Relaxed structures: P63/mmc NbSe2(0001) on Fm-3m KH(100)

15 cells of NbSe2(0001) on 10 of KH(100), with [25-70] along [01-2]; the film is strained by +2.6% and −1.3% in the plane and −0.2% along its normal. The learned potential PET-MAD placed the film on the substrate, for up to three pairs of terminations. DFT then relaxed up to 6 Å on each side of the interface, with the rest of the substrate held and the rest of the film rigid, and the same atoms of each slab alone.

The interface (70 H, 70 K, 30 Nb and 60 Se atoms), relaxed in r2SCAN+rVV10:
230
Lattice="3.9764 11.9292 0 -11.9292 3.9764 0 0 0 43.2" pbc="T T F"
K 0 0 6.757
H -1.994 1.987 6.803
K -7.953 3.976 6.757
K -3.977 3.976 6.757
K 0 3.976 6.757
H -9.946 5.963 6.803
H -5.97 5.963 6.803
H -1.993 5.963 6.803
H 1.983 5.963 6.803
K -7.953 7.953 6.757
K -3.977 7.953 6.757
K 0 7.953 6.757
H -5.97 9.94 6.803
H -1.993 9.94 6.803
H 1.983 9.94 6.803
K -7.953 11.929 6.757
K -3.977 11.929 6.757
K 0 11.929 6.757
H -5.97 13.916 6.803
H -1.993 13.916 6.803
H -0.002 0.004 9.567
K -5.955 1.996 9.57
K -1.979 1.996 9.57
H -7.954 3.98 9.567
H -3.978 3.98 9.567
H -0.002 3.98 9.567
K -9.932 5.973 9.57
K -5.955 5.973 9.57
K -1.979 5.972 9.57
H -7.954 7.957 9.567
H -3.978 7.957 9.567
H -0.002 7.957 9.567
K -9.932 9.949 9.57
K -5.955 9.949 9.57
K -1.979 9.949 9.57
K 1.997 9.949 9.57
H -7.954 11.933 9.567
H -3.978 11.933 9.567
H -0.002 11.933 9.567
K -5.955 13.925 9.57
K 0 0 12.377
H -5.965 1.988 12.377
H -1.988 1.988 12.377
K -7.953 3.976 12.377
K -3.976 3.976 12.377
K 0 3.976 12.377
H -9.941 5.965 12.377
H -5.965 5.965 12.377
H -1.988 5.965 12.377
H 1.988 5.965 12.377
K -7.953 7.953 12.377
K -3.976 7.953 12.377
K 0 7.953 12.377
H -5.965 9.941 12.377
H -1.988 9.941 12.377
H 1.988 9.941 12.377
K -7.953 11.929 12.377
K -3.976 11.929 12.377
K 0 11.929 12.377
H -5.965 13.917 12.377
H 0 0 15.189
K -5.965 1.988 15.189
K -1.988 1.988 15.189
H -7.953 3.976 15.189
H -3.976 3.976 15.189
H 0 3.976 15.189
K -9.941 5.965 15.189
K -5.965 5.965 15.189
K -1.988 5.965 15.189
K 1.988 5.965 15.189
H -7.953 7.953 15.189
H -3.976 7.953 15.189
H 0 7.953 15.189
K -5.965 9.941 15.189
K -1.988 9.941 15.189
K 1.988 9.941 15.189
H -7.953 11.929 15.189
H -3.976 11.929 15.189
H 0 11.929 15.189
K -5.965 13.917 15.189
K 0 0 18.001
H -5.965 1.988 18.001
H -1.988 1.988 18.001
K -7.953 3.976 18.001
K -3.976 3.976 18.001
K 0 3.976 18.001
H -9.941 5.965 18.001
H -5.965 5.965 18.001
H -1.988 5.965 18.001
H 1.988 5.965 18.001
K -7.953 7.953 18.001
K -3.976 7.953 18.001
K 0 7.953 18.001
H -5.965 9.941 18.001
H -1.988 9.941 18.001
H 1.988 9.941 18.001
K -7.953 11.929 18.001
K -3.976 11.929 18.001
K 0 11.929 18.001
H -5.965 13.917 18.001
K -1.99 1.98 20.809
H -7.955 3.976 20.804
H -3.973 3.978 20.793
H 0.009 3.981 20.808
K -9.939 5.967 20.81
K -5.958 5.977 20.81
K -1.978 5.98 20.813
H -7.94 7.955 20.827
H -3.969 7.953 20.831
H 0.003 7.951 20.831
K -9.923 9.954 20.829
H -7.949 11.932 20.832
H -3.974 11.934 20.828
H -0.003 11.929 20.828
H 3.969 11.927 20.824
K -5.976 13.908 20.828
K -1.993 13.904 20.811
K -5.947 9.95 20.856
K -1.987 9.943 20.869
K 1.975 9.936 20.854
H -5.989 2.003 23.498
H -1.993 1.999 23.494
H -9.932 5.965 23.498
H -5.945 5.954 23.501
H -1.954 5.954 23.503
H -9.88 9.942 23.519
H -6.013 13.929 23.523
K -3.968 3.975 23.63
H -1.982 9.946 23.577
H 1.943 9.943 23.56
H -5.907 9.952 23.555
K -8.004 3.971 23.671
K 0.067 3.984 23.69
K -7.867 7.97 23.812
K 3.893 11.92 23.796
K 0.009 7.949 23.893
K -3.933 7.96 23.906
K -7.935 11.935 23.874
K -3.962 11.944 23.902
K -0.041 11.934 23.902
Se -0.587 3.681 26.944
Se -4.017 3.946 26.948
Se -7.446 4.213 26.941
Se -10.875 4.475 26.921
Se 1.294 6.581 26.894
Se -2.158 6.854 26.882
Se -5.624 7.121 26.896
Se -9.081 7.386 26.928
Se 3.135 9.517 26.902
Se -0.308 9.786 26.899
Se -3.754 10.041 26.9
Se -7.196 10.296 26.903
Se 1.575 12.69 26.894
Se -1.891 12.955 26.875
Se -5.346 13.22 26.886
Nb -2.36 2.745 28.589
Nb -5.804 2.998 28.581
Nb -9.238 3.275 28.578
Nb -0.499 5.742 28.571
Nb -3.938 6.012 28.567
Nb -7.392 6.255 28.582
Nb -10.854 6.481 28.594
Nb 1.347 8.6 28.552
Nb -2.092 8.861 28.552
Nb -5.531 9.135 28.562
Nb -8.98 9.423 28.573
Nb 3.228 11.54 28.567
Nb -0.228 11.827 28.554
Nb -3.668 12.091 28.553
Nb -7.119 12.338 28.556
Se -0.581 3.7 30.212
Se -4.018 3.961 30.197
Se -7.45 4.212 30.206
Se -10.887 4.459 30.221
Se 1.295 6.6 30.218
Se -2.158 6.869 30.223
Se -5.608 7.132 30.221
Se -9.063 7.4 30.22
Se 3.135 9.507 30.195
Se -0.307 9.784 30.186
Se -3.742 10.049 30.189
Se -7.184 10.311 30.203
Se 1.562 12.668 30.223
Se -1.889 12.934 30.227
Se -5.34 13.203 30.22
Se -0.577 1.686 33.256
Se -4.023 1.951 33.256
Se 1.279 4.602 33.256
Se -2.167 4.867 33.256
Se -5.613 5.132 33.256
Se -9.06 5.397 33.256
Se -0.311 7.783 33.256
Se -3.758 8.048 33.256
Se -7.204 8.313 33.256
Se 1.544 10.699 33.256
Se -1.902 10.964 33.256
Se -5.348 11.23 33.256
Se -8.794 11.495 33.256
Se -3.493 14.146 33.256
Se -6.939 14.411 33.256
Nb -2.24 2.839 34.897
Nb -5.686 3.104 34.897
Nb -9.132 3.369 34.897
Nb -0.384 5.755 34.897
Nb -3.83 6.02 34.897
Nb -7.277 6.285 34.897
Nb -10.723 6.551 34.897
Nb 1.472 8.671 34.897
Nb -1.975 8.936 34.897
Nb -5.421 9.201 34.897
Nb -8.867 9.467 34.897
Nb 3.327 11.587 34.897
Nb -0.119 11.852 34.897
Nb -3.565 12.117 34.897
Nb -7.011 12.383 34.897
Se -0.578 1.681 36.556
Se -4.024 1.946 36.556
Se 1.278 4.597 36.556
Se -2.168 4.862 36.556
Se -5.615 5.127 36.556
Se -9.061 5.392 36.556
Se -0.313 7.778 36.556
Se -3.759 8.043 36.556
Se -7.205 8.309 36.556
Se 1.543 10.694 36.556
Se -1.903 10.959 36.556
Se -5.349 11.224 36.556
Se -8.796 11.49 36.556
Se -3.494 14.14 36.556
Se -6.94 14.406 36.556

The strained slab of P63/mmc NbSe2(0001) alone (30 Nb and 60 Se atoms), relaxed in r2SCAN+rVV10:
90
Lattice="3.9764 11.9292 0 -11.9292 3.9764 0 0 0 23.04" pbc="T T F"
Se -0.554 3.688 6.717
Se -4 3.953 6.717
Se -7.446 4.218 6.717
Se -10.892 4.483 6.717
Se 1.302 6.604 6.717
Se -2.144 6.869 6.717
Se -5.591 7.134 6.717
Se -9.037 7.399 6.717
Se 3.157 9.52 6.717
Se -0.289 9.785 6.717
Se -3.735 10.05 6.717
Se -7.181 10.316 6.717
Se 1.567 12.701 6.717
Se -1.879 12.966 6.717
Se -5.325 13.231 6.717
Nb -2.341 2.795 8.379
Nb -5.787 3.06 8.379
Nb -9.233 3.325 8.379
Nb -0.485 5.711 8.379
Nb -3.931 5.976 8.379
Nb -7.378 6.241 8.379
Nb -10.824 6.506 8.379
Nb 1.37 8.627 8.379
Nb -2.076 8.892 8.379
Nb -5.522 9.157 8.379
Nb -8.968 9.422 8.379
Nb 3.226 11.543 8.379
Nb -0.22 11.808 8.379
Nb -3.666 12.073 8.379
Nb -7.113 12.338 8.379
Se -0.555 3.687 10.024
Se -4.001 3.952 10.024
Se -7.448 4.217 10.024
Se -10.894 4.482 10.024
Se 1.3 6.603 10.024
Se -2.146 6.868 10.024
Se -5.592 7.133 10.024
Se -9.038 7.398 10.024
Se 3.156 9.519 10.024
Se -0.29 9.784 10.024
Se -3.736 10.049 10.024
Se -7.183 10.315 10.024
Se 1.565 12.7 10.024
Se -1.881 12.965 10.024
Se -5.327 13.231 10.024
Se -0.64 1.657 12.99
Se -4.086 1.922 12.99
Se 1.216 4.573 12.99
Se -2.231 4.838 12.99
Se -5.677 5.103 12.99
Se -9.123 5.368 12.99
Se -0.375 7.754 12.99
Se -3.821 8.019 12.99
Se -7.267 8.284 12.99
Se 1.481 10.67 12.99
Se -1.965 10.935 12.99
Se -5.412 11.2 12.99
Se -8.858 11.465 12.99
Se -3.556 14.116 12.99
Se -7.002 14.381 12.99
Nb -2.303 2.81 14.631
Nb -5.75 3.075 14.631
Nb -9.196 3.34 14.631
Nb -0.448 5.726 14.631
Nb -3.894 5.991 14.631
Nb -7.34 6.256 14.631
Nb -10.786 6.521 14.631
Nb 1.408 8.642 14.631
Nb -2.038 8.907 14.631
Nb -5.484 9.172 14.631
Nb -8.931 9.437 14.631
Nb 3.264 11.558 14.631
Nb -0.183 11.823 14.631
Nb -3.629 12.088 14.631
Nb -7.075 12.353 14.631
Se -0.641 1.652 16.29
Se -4.088 1.917 16.29
Se 1.214 4.568 16.29
Se -2.232 4.833 16.29
Se -5.678 5.098 16.29
Se -9.124 5.363 16.29
Se -0.376 7.749 16.29
Se -3.822 8.014 16.29
Se -7.269 8.279 16.29
Se 1.479 10.665 16.29
Se -1.967 10.93 16.29
Se -5.413 11.195 16.29
Se -8.859 11.46 16.29
Se -3.557 14.111 16.29
Se -7.004 14.376 16.29
